Relaxed crystal structures

NaBa2ReO6 (Fm-3m), relaxed in PBE:
{"group": "Fm-3m", "cell": {"a": 8.378}, "sites": [["Na", "4a", 0, 0, 0], ["Ba", "8c", 0.25, 0.25, 0.25], ["Re", "4b", 0.5, 0.5, 0.5], ["O", "24e", 0.2744, 0, 0]]}

Ba2InTaO6 (Fm-3m), relaxed in PBE:
{"group": "Fm-3m", "cell": {"a": 8.375}, "sites": [["In", "4a", 0, 0, 0], ["Ba", "8c", 0.25, 0.25, 0.25], ["Ta", "4b", 0.5, 0.5, 0.5], ["O", "24e", 0.2609, 0, 0]]}

Ba2YSbO6 (Fm-3m), relaxed in PBE:
{"group": "Fm-3m", "cell": {"a": 8.502}, "sites": [["Y", "4a", 0, 0, 0], ["Ba", "8c", 0.25, 0.25, 0.25], ["Sb", "4b", 0.5, 0.5, 0.5], ["O", "24e", 0.2628, 0, 0]]}

Ba2GaTaO6 (Fm-3m), relaxed in PBE:
{"group": "Fm-3m", "cell": {"a": 8.133}, "sites": [["Ga", "4a", 0, 0, 0], ["Ba", "8c", 0.25, 0.25, 0.25], ["Ta", "4b", 0.5, 0.5, 0.5], ["O", "24e", 0.2525, 0, 0]]}

Ba2HfGeO6 (Fm-3m), relaxed in PBE:
{"group": "Fm-3m", "cell": {"a": 8.134}, "sites": [["Ge", "4a", 0, 0, 0], ["Ba", "8c", 0.25, 0.25, 0.25], ["Hf", "4b", 0.5, 0.5, 0.5], ["O", "24e", 0.2412, 0, 0]]}

Ba2HfSnO6 (Fm-3m), relaxed in PBE:
{"group": "Fm-3m", "cell": {"a": 8.376}, "sites": [["Sn", "4a", 0, 0, 0], ["Ba", "8c", 0.25, 0.25, 0.25], ["Hf", "4b", 0.5, 0.5, 0.5], ["O", "24e", 0.2501, 0, 0]]}

Ba2ZrSnO6 (Fm-3m), relaxed in PBE:
{"group": "Fm-3m", "cell": {"a": 8.396}, "sites": [["Sn", "4a", 0, 0, 0], ["Ba", "8c", 0.25, 0.25, 0.25], ["Zr", "4b", 0.5, 0.5, 0.5], ["O", "24e", 0.2495, 0, 0]]}
